Relaxed structures: P63/mmc Mg(0001) on R-3m LiPb(10-11)

16 cells of Mg(0001) on 11 of LiPb(10-11), with [5-720] along [12-3-4]; the film is strained by +1.4% and −1.7% in the plane and +0.2% along its normal. The learned potential PET-MAD placed the film on the substrate, for up to three pairs of terminations. DFT then relaxed up to 6 Å on each side of the interface, with the rest of the substrate held and the rest of the film rigid, and the same atoms of each slab alone.

The interface (Li44Mg80Pb44), relaxed in r2SCAN+rVV10:
168
Lattice="3.5497 10.5634 0 -10.5444 7.0423 0 0 0 38.4" pbc="T T F"
Li -3.484 3.551 6.7
Li 0.037 3.551 6.7
Li -10.517 7.072 6.7
Li -6.996 7.072 6.7
Li -3.474 7.072 6.7
Li 0.047 7.072 6.7
Li -6.986 10.594 6.7
Li -3.465 10.594 6.7
Li 0.056 10.594 6.7
Li -6.977 14.115 6.7
Li -3.455 14.115 6.7
Pb -1.729 1.791 8.18
Pb -5.241 5.312 8.18
Pb -1.719 5.312 8.18
Pb -8.752 8.834 8.18
Pb -5.231 8.834 8.18
Pb -1.71 8.834 8.18
Pb 1.811 8.834 8.18
Pb -8.743 12.355 8.18
Pb -5.222 12.355 8.18
Pb -1.7 12.355 8.18
Pb -5.212 15.876 8.18
Li -3.481 3.55 9.923
Li 0.04 3.55 9.923
Li -10.514 7.072 9.923
Li -6.993 7.072 9.923
Li -3.472 7.072 9.923
Li 0.049 7.072 9.923
Li -6.983 10.593 9.923
Li -3.462 10.593 9.923
Li 0.059 10.593 9.923
Li -6.974 14.114 9.923
Li -3.453 14.114 9.923
Pb -1.732 1.784 11.65
Pb -5.244 5.305 11.65
Pb -1.723 5.305 11.65
Pb -8.755 8.826 11.65
Pb -5.234 8.826 11.65
Pb -1.713 8.826 11.65
Pb 1.808 8.826 11.65
Pb -8.746 12.348 11.65
Pb -5.225 12.348 11.65
Pb -1.704 12.348 11.65
Pb -5.215 15.869 11.65
Li -3.493 3.54 13.411
Li 0.029 3.54 13.411
Li -10.525 7.061 13.411
Li -7.004 7.061 13.411
Li -3.483 7.061 13.411
Li 0.038 7.061 13.411
Li -6.995 10.582 13.411
Li -3.474 10.582 13.411
Li 0.048 10.582 13.411
Li -6.985 14.104 13.411
Li -3.464 14.104 13.411
Pb -1.747 1.768 15.16
Pb -5.255 5.33 15.18
Pb -1.728 5.291 15.153
Pb -8.745 8.812 15.185
Pb -5.248 8.836 15.185
Pb -1.704 8.825 15.158
Pb 1.794 8.805 15.174
Pb -8.743 12.331 15.176
Pb -5.229 12.355 15.185
Pb -1.703 12.356 15.164
Pb -5.209 15.869 15.186
Li 0.015 3.509 16.9
Li -3.496 3.55 16.895
Li 0.022 7.02 16.916
Li -3.449 7.093 16.897
Li 3.541 10.541 16.923
Li -3.44 10.616 16.905
Li 0.044 10.563 16.919
Li -6.994 14.076 16.947
Li -6.991 7.109 17
Li -6.981 10.587 16.98
Li -3.435 14.164 16.953
Pb -1.777 1.731 18.72
Pb -1.734 5.276 18.733
Pb -1.661 12.382 18.738
Pb 1.717 5.126 18.832
Pb -5.136 5.416 18.768
Pb 1.743 8.656 18.784
Pb -1.688 8.834 18.764
Pb -5.097 9.003 18.832
Pb -5.149 12.494 18.834
Pb -8.874 8.739 18.851
Pb -5.281 15.907 18.855
Mg -3.324 3.477 21.033
Mg 0.036 10.923 21.082
Mg -3.111 6.579 21.186
Mg -0.173 7.86 21.286
Mg -0.601 1.738 21.432
Mg -0.392 4.803 21.383
Mg -8.553 6.988 21.449
Mg -2.903 9.634 21.381
Mg -8.318 10.121 21.442
Mg -6.028 5.165 21.521
Mg -5.769 8.215 21.541
Mg 2.737 9.237 21.473
Mg -5.503 11.285 21.488
Mg -2.706 12.681 21.466
Mg -8.063 13.216 21.463
Mg -5.246 14.403 21.466
Mg -1.517 3.339 23.913
Mg -4.105 5.068 23.907
Mg -1.276 6.429 23.904
Mg -1.024 9.507 23.897
Mg 1.799 10.815 23.935
Mg -0.783 12.569 23.882
Mg 1.34 4.643 23.988
Mg -6.789 6.808 24.016
Mg 1.57 7.729 23.973
Mg -3.887 8.133 23.958
Mg -9.428 8.598 23.995
Mg -6.57 9.899 24.007
Mg -3.674 11.208 23.988
Mg -6.333 12.983 24
Mg -3.453 14.287 24.008
Mg -6.099 16.07 24.003
Mg -0.66 1.698 26.527
Mg -3.296 3.459 26.527
Mg -0.431 4.779 26.527
Mg -5.932 5.219 26.527
Mg -3.067 6.54 26.527
Mg -8.568 6.98 26.527
Mg -0.203 7.86 26.527
Mg -5.704 8.3 26.527
Mg 2.662 9.18 26.527
Mg -2.839 9.621 26.527
Mg -8.34 10.061 26.527
Mg 0.025 10.941 26.527
Mg -5.475 11.381 26.527
Mg -2.611 12.702 26.527
Mg -8.111 13.142 26.527
Mg -5.247 14.462 26.527
Mg -1.499 3.305 29.124
Mg 1.365 4.625 29.124
Mg -4.135 5.066 29.124
Mg -1.271 6.386 29.124
Mg -6.771 6.826 29.124
Mg 1.594 7.706 29.124
Mg -3.907 8.146 29.124
Mg -9.407 8.587 29.124
Mg -1.042 9.467 29.124
Mg -6.543 9.907 29.124
Mg 1.822 10.787 29.124
Mg -3.678 11.227 29.124
Mg -0.814 12.548 29.124
Mg -6.315 12.988 29.124
Mg -3.45 14.309 29.124
Mg -6.086 16.069 29.124
Mg -0.66 1.697 31.743
Mg -3.296 3.458 31.743
Mg -0.431 4.778 31.743
Mg -5.932 5.218 31.743
Mg -3.068 6.538 31.743
Mg -8.568 6.979 31.743
Mg -0.203 7.859 31.743
Mg -5.704 8.299 31.743
Mg 2.661 9.179 31.743
Mg -2.839 9.62 31.743
Mg -8.34 10.06 31.743
Mg 0.025 10.94 31.743
Mg -5.475 11.38 31.743
Mg -2.611 12.7 31.743
Mg -8.111 13.141 31.743
Mg -5.247 14.461 31.743

The strained slab of P63/mmc Mg(0001) alone (Mg80), relaxed in r2SCAN+rVV10:
80
Lattice="3.5497 10.5634 0 -10.5444 7.0423 0 0 0 24" pbc="T T F"
Mg -0.653 1.706 6.787
Mg -3.289 3.463 6.788
Mg -0.423 4.787 6.794
Mg -5.925 5.226 6.788
Mg -3.062 6.545 6.788
Mg -8.561 6.987 6.791
Mg -0.195 7.869 6.787
Mg -5.696 8.307 6.787
Mg 2.669 9.189 6.787
Mg -2.833 9.627 6.789
Mg -8.332 10.068 6.786
Mg 0.031 10.95 6.785
Mg -5.468 11.388 6.785
Mg -2.604 12.707 6.787
Mg -8.104 13.152 6.788
Mg -5.24 14.47 6.787
Mg -1.499 3.314 9.406
Mg 1.361 4.636 9.406
Mg -4.137 5.074 9.407
Mg -1.273 6.398 9.406
Mg -6.772 6.834 9.405
Mg 1.591 7.716 9.408
Mg -3.91 8.156 9.407
Mg -9.408 8.595 9.408
Mg -1.044 9.479 9.404
Mg -6.545 9.915 9.405
Mg 1.821 10.798 9.406
Mg -3.683 11.238 9.407
Mg -0.817 12.557 9.407
Mg -6.32 12.995 9.406
Mg -3.453 14.318 9.405
Mg -6.087 16.078 9.406
Mg -0.652 1.706 11.999
Mg -3.288 3.467 11.999
Mg -0.423 4.787 11.999
Mg -5.924 5.228 11.999
Mg -3.06 6.548 11.999
Mg -8.56 6.988 11.999
Mg -0.195 7.868 11.999
Mg -5.696 8.309 11.999
Mg 2.669 9.189 11.999
Mg -2.831 9.629 11.999
Mg -8.332 10.069 11.999
Mg 0.033 10.949 11.999
Mg -5.467 11.389 11.999
Mg -2.603 12.71 11.999
Mg -8.103 13.15 11.999
Mg -5.239 14.47 11.999
Mg -1.491 3.313 14.596
Mg 1.373 4.634 14.596
Mg -4.127 5.074 14.596
Mg -1.263 6.394 14.596
Mg -6.764 6.834 14.596
Mg 1.601 7.715 14.596
Mg -3.899 8.155 14.596
Mg -9.4 8.595 14.596
Mg -1.035 9.475 14.596
Mg -6.535 9.915 14.596
Mg 1.83 10.796 14.596
Mg -3.671 11.236 14.596
Mg -0.806 12.556 14.596
Mg -6.307 12.996 14.596
Mg -3.442 14.317 14.596
Mg -6.078 16.077 14.596
Mg -0.652 1.705 17.215
Mg -3.288 3.466 17.215
Mg -0.424 4.786 17.215
Mg -5.924 5.226 17.215
Mg -3.06 6.547 17.215
Mg -8.56 6.987 17.215
Mg -0.195 7.867 17.215
Mg -5.696 8.307 17.215
Mg 2.669 9.188 17.215
Mg -2.832 9.628 17.215
Mg -8.332 10.068 17.215
Mg 0.033 10.948 17.215
Mg -5.468 11.388 17.215
Mg -2.603 12.709 17.215
Mg -8.104 13.149 17.215
Mg -5.239 14.469 17.215

The interface (Li44Mg80Pb44), relaxed in r2SCAN+rVV10:
168
Lattice="3.5497 10.5634 0 -10.5444 7.0423 0 0 0 38.4" pbc="T T F"
Pb -1.741 1.781 6.811
Pb -5.253 5.302 6.811
Pb -1.732 5.302 6.811
Pb -8.765 8.823 6.811
Pb -5.244 8.823 6.811
Pb -1.722 8.823 6.811
Pb 1.799 8.823 6.811
Pb -8.755 12.344 6.811
Pb -5.234 12.344 6.811
Pb -1.713 12.344 6.811
Pb -5.225 15.865 6.811
Li -3.492 3.543 8.554
Li 0.029 3.543 8.554
Li -10.525 7.064 8.554
Li -7.004 7.064 8.554
Li -3.483 7.064 8.554
Li 0.039 7.064 8.554
Li -6.994 10.585 8.554
Li -3.473 10.585 8.554
Li 0.048 10.585 8.554
Li -6.985 14.107 8.554
Li -3.464 14.107 8.554
Pb -1.737 1.782 10.161
Pb -5.248 5.303 10.161
Pb -1.727 5.303 10.161
Pb -8.76 8.824 10.161
Pb -5.239 8.824 10.161
Pb -1.718 8.824 10.161
Pb 1.803 8.824 10.161
Pb -8.75 12.345 10.161
Pb -5.229 12.345 10.161
Pb -1.708 12.345 10.161
Pb -5.22 15.866 10.161
Li -3.493 3.54 11.907
Li 0.029 3.54 11.907
Li -10.525 7.061 11.907
Li -7.004 7.061 11.907
Li -3.483 7.061 11.907
Li 0.038 7.061 11.907
Li -6.995 10.582 11.907
Li -3.474 10.582 11.907
Li 0.048 10.582 11.907
Li -6.985 14.104 11.907
Li -3.464 14.104 11.907
Pb -1.742 1.775 13.668
Pb -5.253 5.296 13.668
Pb -1.732 5.296 13.668
Pb -8.765 8.817 13.668
Pb -5.244 8.817 13.668
Pb -1.723 8.817 13.668
Pb 1.799 8.817 13.668
Pb -8.755 12.338 13.668
Pb -5.234 12.338 13.668
Pb -1.713 12.338 13.668
Pb -5.225 15.859 13.668
Li -0.002 0.042 15.403
Li -3.471 3.509 15.428
Li 0.004 3.566 15.424
Li -3.468 7.02 15.407
Li -7.01 7.06 15.378
Li 0.019 7.075 15.435
Li -7.006 10.581 15.381
Li -3.47 10.552 15.381
Li 0.054 10.572 15.439
Li -6.992 14.114 15.388
Li -3.474 14.088 15.376
Pb -5.286 5.238 17.137
Pb -5.238 8.78 17.123
Pb -8.762 8.865 17.144
Pb -5.23 12.315 17.109
Pb -5.216 15.888 17.118
Pb -1.78 8.783 17.232
Pb 1.856 8.861 17.22
Pb -1.77 12.288 17.172
Pb -8.719 12.403 17.173
Pb -1.693 1.8 17.274
Pb -1.738 5.288 17.278
Li -7.021 7.076 18.675
Li -3.636 10.527 18.726
Li -6.939 10.56 18.683
Li -6.832 14.094 18.694
Li -3.575 14.093 18.674
Li -3.638 3.422 18.769
Li 0.201 3.683 18.798
Li -3.672 6.918 18.767
Li -10.337 7.107 18.753
Li 0.101 7.177 18.788
Li -0.001 10.574 18.769
Mg -5.245 12.544 20.93
Mg -5.075 15.697 20.922
Mg -8.417 8.246 21.07
Mg -5.444 9.436 21.067
Mg -5.677 6.382 21.216
Mg -8.195 11.304 21.231
Mg -3.047 4.722 21.309
Mg -2.786 7.804 21.338
Mg -2.553 10.86 21.349
Mg 0.25 12.165 21.323
Mg -2.343 13.906 21.294
Mg -7.992 14.345 21.323
Mg -0.515 2.825 21.415
Mg -0.249 5.905 21.374
Mg 0.003 9.031 21.352
Mg 2.781 10.341 21.409
Mg -6.803 4.971 23.816
Mg -9.405 6.711 23.82
Mg -6.562 8.055 23.795
Mg -6.317 11.13 23.781
Mg -3.485 12.449 23.841
Mg -6.084 14.202 23.781
Mg -1.533 1.413 23.922
Mg -4.165 3.194 23.885
Mg -1.306 4.499 23.912
Mg 1.58 5.813 23.889
Mg -3.94 6.278 23.875
Mg -1.069 7.581 23.906
Mg 1.799 8.889 23.914
Mg -3.714 9.361 23.861
Mg -9.184 9.782 23.86
Mg -0.837 10.669 23.901
Mg -0.445 2.898 26.428
Mg -3.081 4.659 26.428
Mg -0.217 5.979 26.428
Mg -5.717 6.419 26.428
Mg -2.853 7.74 26.428
Mg -8.353 8.18 26.428
Mg 0.012 9.06 26.428
Mg -5.489 9.5 26.428
Mg 2.876 10.38 26.428
Mg -2.624 10.821 26.428
Mg -8.125 11.261 26.428
Mg 0.24 12.141 26.428
Mg -5.26 12.581 26.428
Mg -2.396 13.902 26.428
Mg -7.897 14.342 26.428
Mg -5.032 15.662 26.428
Mg -1.513 1.424 29.025
Mg -4.149 3.184 29.025
Mg -1.285 4.505 29.025
Mg -6.785 4.945 29.025
Mg 1.58 5.825 29.025
Mg -3.921 6.266 29.025
Mg -9.421 6.706 29.025
Mg -1.056 7.586 29.025
Mg -6.557 8.026 29.025
Mg 1.808 8.906 29.025
Mg -3.692 9.347 29.025
Mg -9.193 9.787 29.025
Mg -0.828 10.667 29.025
Mg -6.328 11.107 29.025
Mg -3.464 12.428 29.025
Mg -6.1 14.188 29.025
Mg -0.445 2.897 31.644
Mg -3.081 4.657 31.644
Mg -0.217 5.978 31.644
Mg -5.717 6.418 31.644
Mg -2.853 7.739 31.644
Mg -8.354 8.179 31.644
Mg 0.012 9.059 31.644
Mg -5.489 9.499 31.644
Mg 2.876 10.379 31.644
Mg -2.625 10.819 31.644
Mg -8.125 11.26 31.644
Mg 0.24 12.14 31.644
Mg -5.261 12.58 31.644
Mg -2.396 13.9 31.644
Mg -7.897 14.341 31.644
Mg -5.032 15.661 31.644
